Relaxed surfaces of Fe4Al2Co (R-3m)

Miller indices refer to the conventional cell with roughly a = 4.1 Å, c = 34.9 Å. A slab's termination, or an adsorbate's site, needn't be the most stable one. Unless it was free, the lattice is the bulk crystal's, which may come from another functional.

A (11-20) slab with O added as an adsorbate (20 Al, 10 Co, 40 Fe and 1 O atoms, net moment 97.9 μB), relaxed in RPBE with the first 42 atoms held:
71
Lattice="7.0715 0 0 2.3572 11.6563 0 0 0 22.3054" pbc="T T F"
Al 4.72 0.888 5.669
Al 2.332 4.086 5.685
Al 7.097 7.57 5.685
Al 4.709 10.768 5.669
Fe 0 0 5.769
Fe 4.763 3.39 5.752
Fe 7.033 4.992 5.771
Fe 2.396 6.665 5.771
Fe 4.666 8.266 5.752
Co 2.343 1.596 5.937
Fe 7.102 2.499 5.906
Fe 4.714 5.828 5.892
Fe 2.327 9.157 5.906
Co 7.085 10.06 5.937
Fe 3.536 0 7.771
Co 5.886 1.662 7.845
Fe 3.564 2.5 7.842
Fe 1.204 3.351 7.839
Fe 3.529 4.974 7.819
Fe 1.179 5.828 7.825
Fe 5.9 6.683 7.819
Fe 8.225 8.305 7.839
Fe 5.864 9.156 7.842
Co 3.543 9.994 7.845
Al 1.149 0.844 7.916
Al 5.909 4.148 7.879
Al 3.52 7.509 7.879
Al 8.279 10.812 7.916
Fe 0 0 9.903
Al 4.733 0.849 9.903
Co 2.394 1.652 9.903
Fe 7.079 2.51 9.903
Fe 4.732 3.342 9.903
Al 2.382 4.125 9.903
Fe 7.102 5.007 9.903
Fe 4.714 5.828 9.903
Fe 2.327 6.65 9.903
Al 7.047 7.532 9.903
Fe 4.696 8.314 9.903
Fe 2.349 9.146 9.903
Co 7.034 10.004 9.903
Al 4.696 10.807 9.903
Al 1.174 0.829 11.921
Fe 3.583 2.517 11.944
Al 5.909 4.146 11.921
Al 3.509 7.53 11.949
Co 3.546 9.995 11.941
Al 8.298 10.8 11.883
Fe 3.57 0.017 12.011
Co 5.907 1.65 11.969
Fe 1.207 3.339 11.972
Fe 3.525 4.992 11.993
Fe 8.229 5.816 11.964
Fe 5.879 6.688 11.982
Fe 8.204 8.289 11.958
Fe 5.853 9.175 11.979
Co 7.116 10.074 13.846
Co 2.412 1.673 13.863
Fe 7.111 2.456 13.913
Fe 4.707 5.89 13.922
Fe 2.255 9.076 13.917
Fe 7.015 4.984 14.031
Fe 2.326 6.631 13.996
Al 4.78 0.913 14.143
Fe 4.767 3.425 14.055
Al 2.324 4.108 14.13
Al 7.041 7.576 14.106
Fe 4.626 8.363 14.119
Fe 2.376 11.552 14.103
Al 4.873 10.918 14.16
O 3.527 10.029 15.027

A (11-20) slab with O added as an adsorbate (20 Al, 10 Co, 40 Fe and 1 O atoms, net moment 97.9 μB), relaxed in RPBE with the first 42 atoms held:
71
Lattice="7.0715 0 0 2.3572 11.6563 0 0 0 22.3054" pbc="T T F"
Al 4.72 0.888 5.669
Al 2.332 4.086 5.685
Al 7.097 7.57 5.685
Al 4.709 10.768 5.669
Fe 0 0 5.769
Fe 4.763 3.39 5.752
Fe 7.033 4.992 5.771
Fe 2.396 6.665 5.771
Fe 4.666 8.266 5.752
Co 2.343 1.596 5.937
Fe 7.102 2.499 5.906
Fe 4.714 5.828 5.892
Fe 2.327 9.157 5.906
Co 7.085 10.06 5.937
Fe 3.536 0 7.771
Co 5.886 1.662 7.845
Fe 3.564 2.5 7.842
Fe 1.204 3.351 7.839
Fe 3.529 4.974 7.819
Fe 1.179 5.828 7.825
Fe 5.9 6.683 7.819
Fe 8.225 8.305 7.839
Fe 5.864 9.156 7.842
Co 3.543 9.994 7.845
Al 1.149 0.844 7.916
Al 5.909 4.148 7.879
Al 3.52 7.509 7.879
Al 8.279 10.812 7.916
Fe 0 0 9.903
Al 4.733 0.849 9.903
Co 2.394 1.652 9.903
Fe 7.079 2.51 9.903
Fe 4.732 3.342 9.903
Al 2.382 4.125 9.903
Fe 7.102 5.007 9.903
Fe 4.714 5.828 9.903
Fe 2.327 6.65 9.903
Al 7.047 7.532 9.903
Fe 4.696 8.314 9.903
Fe 2.349 9.146 9.903
Co 7.034 10.004 9.903
Al 4.696 10.807 9.903
Al 1.145 0.852 11.902
Al 3.51 7.521 11.927
Al 8.267 10.817 11.887
Fe 3.525 0.006 11.989
Co 5.896 1.675 11.959
Fe 3.577 2.517 11.981
Fe 1.196 3.353 11.977
Al 5.903 4.162 11.956
Fe 3.528 4.999 11.952
Fe 8.231 5.828 11.995
Fe 5.882 6.696 11.963
Fe 8.214 8.307 11.963
Fe 5.854 9.166 11.956
Co 3.534 10.002 11.957
Co 2.359 1.624 13.872
Fe 4.687 5.873 13.887
Fe 2.306 9.15 13.901
Co 7.079 10.031 13.863
Fe 7.14 2.442 13.978
Fe 2.361 6.68 14.022
Fe 4.646 8.294 14.048
Fe 2.356 11.634 14.029
Al 4.712 0.846 14.064
Fe 4.781 3.337 14.118
Al 2.413 4.119 14.064
Fe 7.108 4.997 14.112
Al 7.057 7.553 14.107
Al 4.721 10.789 14.1
O 6.261 3.727 15.2

A (11-20) slab with O added as an adsorbate (20 Al, 10 Co, 40 Fe and 1 O atoms, net moment 96.8 μB), relaxed in RPBE with the first 42 atoms held:
71
Lattice="7.0715 0 0 2.3572 11.6563 0 0 0 22.3054" pbc="T T F"
Al 4.72 0.888 5.669
Al 2.332 4.086 5.685
Al 7.097 7.57 5.685
Al 4.709 10.768 5.669
Fe 0 0 5.769
Fe 4.763 3.39 5.752
Fe 7.033 4.992 5.771
Fe 2.396 6.665 5.771
Fe 4.666 8.266 5.752
Co 2.343 1.596 5.937
Fe 7.102 2.499 5.906
Fe 4.714 5.828 5.892
Fe 2.327 9.157 5.906
Co 7.085 10.06 5.937
Fe 3.536 0 7.771
Co 5.886 1.662 7.845
Fe 3.564 2.5 7.842
Fe 1.204 3.351 7.839
Fe 3.529 4.974 7.819
Fe 1.179 5.828 7.825
Fe 5.9 6.683 7.819
Fe 8.225 8.305 7.839
Fe 5.864 9.156 7.842
Co 3.543 9.994 7.845
Al 1.149 0.844 7.916
Al 5.909 4.148 7.879
Al 3.52 7.509 7.879
Al 8.279 10.812 7.916
Fe 0 0 9.903
Al 4.733 0.849 9.903
Co 2.394 1.652 9.903
Fe 7.079 2.51 9.903
Fe 4.732 3.342 9.903
Al 2.382 4.125 9.903
Fe 7.102 5.007 9.903
Fe 4.714 5.828 9.903
Fe 2.327 6.65 9.903
Al 7.047 7.532 9.903
Fe 4.696 8.314 9.903
Fe 2.349 9.146 9.903
Co 7.034 10.004 9.903
Al 4.696 10.807 9.903
Al 1.18 0.832 11.899
Al 5.914 4.139 11.946
Al 3.53 7.498 11.923
Co 3.526 9.982 11.931
Al 8.266 10.83 11.914
Fe 5.887 11.637 11.941
Co 5.91 1.671 11.96
Fe 3.547 2.469 11.975
Fe 1.199 3.343 11.972
Fe 3.54 4.96 11.963
Fe 1.195 5.831 11.98
Fe 5.912 6.674 11.989
Fe 8.236 8.313 11.968
Fe 5.879 9.147 11.964
Fe 4.716 5.779 13.899
Fe 2.354 9.186 13.898
Co 7.118 10.025 13.896
Al 4.648 0.837 14.001
Co 2.281 1.591 13.973
Fe 7.036 2.584 13.962
Fe 7.06 5.025 14.036
Fe 2.427 6.692 14.05
Al 4.752 10.694 13.978
Fe 0.017 0.039 14.094
Fe 4.737 3.344 14.059
Al 2.356 4.132 14.078
Al 7.117 7.565 14.122
Fe 4.663 8.207 14.072
O 0.799 1.373 15.139

A (11-20) slab (20 Al, 10 Co and 40 Fe atoms, net moment 98.2 μB), relaxed in RPBE with the first 42 atoms held:
70
Lattice="7.0715 0 0 2.3572 11.6563 0 0 0 22.3054" pbc="T T F"
Al 4.72 0.888 5.669
Al 2.332 4.086 5.685
Al 7.097 7.57 5.685
Al 4.709 10.768 5.669
Fe 0 0 5.769
Fe 4.763 3.39 5.752
Fe 7.033 4.992 5.771
Fe 2.396 6.665 5.771
Fe 4.666 8.266 5.752
Co 2.343 1.596 5.937
Fe 7.102 2.499 5.906
Fe 4.714 5.828 5.892
Fe 2.327 9.157 5.906
Co 7.085 10.06 5.937
Fe 3.536 0 7.771
Co 5.886 1.662 7.845
Fe 3.564 2.5 7.842
Fe 1.204 3.351 7.839
Fe 3.529 4.974 7.819
Fe 1.179 5.828 7.825
Fe 5.9 6.683 7.819
Fe 8.225 8.305 7.839
Fe 5.864 9.156 7.842
Co 3.543 9.994 7.845
Al 1.149 0.844 7.916
Al 5.909 4.148 7.879
Al 3.52 7.509 7.879
Al 8.279 10.812 7.916
Fe 0 0 9.903
Al 4.733 0.849 9.903
Co 2.394 1.652 9.903
Fe 7.079 2.51 9.903
Fe 4.732 3.342 9.903
Al 2.382 4.125 9.903
Fe 7.102 5.007 9.903
Fe 4.714 5.828 9.903
Fe 2.327 6.65 9.903
Al 7.047 7.532 9.903
Fe 4.696 8.314 9.903
Fe 2.349 9.146 9.903
Co 7.034 10.004 9.903
Al 4.696 10.807 9.903
Al 1.15 0.842 11.889
Al 5.911 4.144 11.926
Al 3.522 7.506 11.926
Al 8.28 10.811 11.89
Fe 3.535 -0.001 12.034
Co 5.887 1.66 11.961
Fe 3.566 2.497 11.962
Fe 1.206 3.35 11.967
Fe 3.53 4.97 11.987
Fe 1.182 5.827 11.979
Fe 5.902 6.679 11.987
Fe 8.227 8.304 11.967
Fe 5.865 9.154 11.964
Co 3.543 9.992 11.96
Co 2.344 1.591 13.867
Fe 7.103 2.5 13.899
Fe 4.716 5.826 13.914
Fe 2.327 9.156 13.9
Co 7.086 10.057 13.87
Fe 0.002 0 14.037
Fe 7.036 4.993 14.032
Fe 2.397 6.662 14.032
Al 4.721 0.885 14.136
Fe 4.764 3.389 14.054
Al 2.333 4.082 14.123
Al 7.098 7.571 14.122
Fe 4.667 8.262 14.054
Al 4.71 10.764 14.135
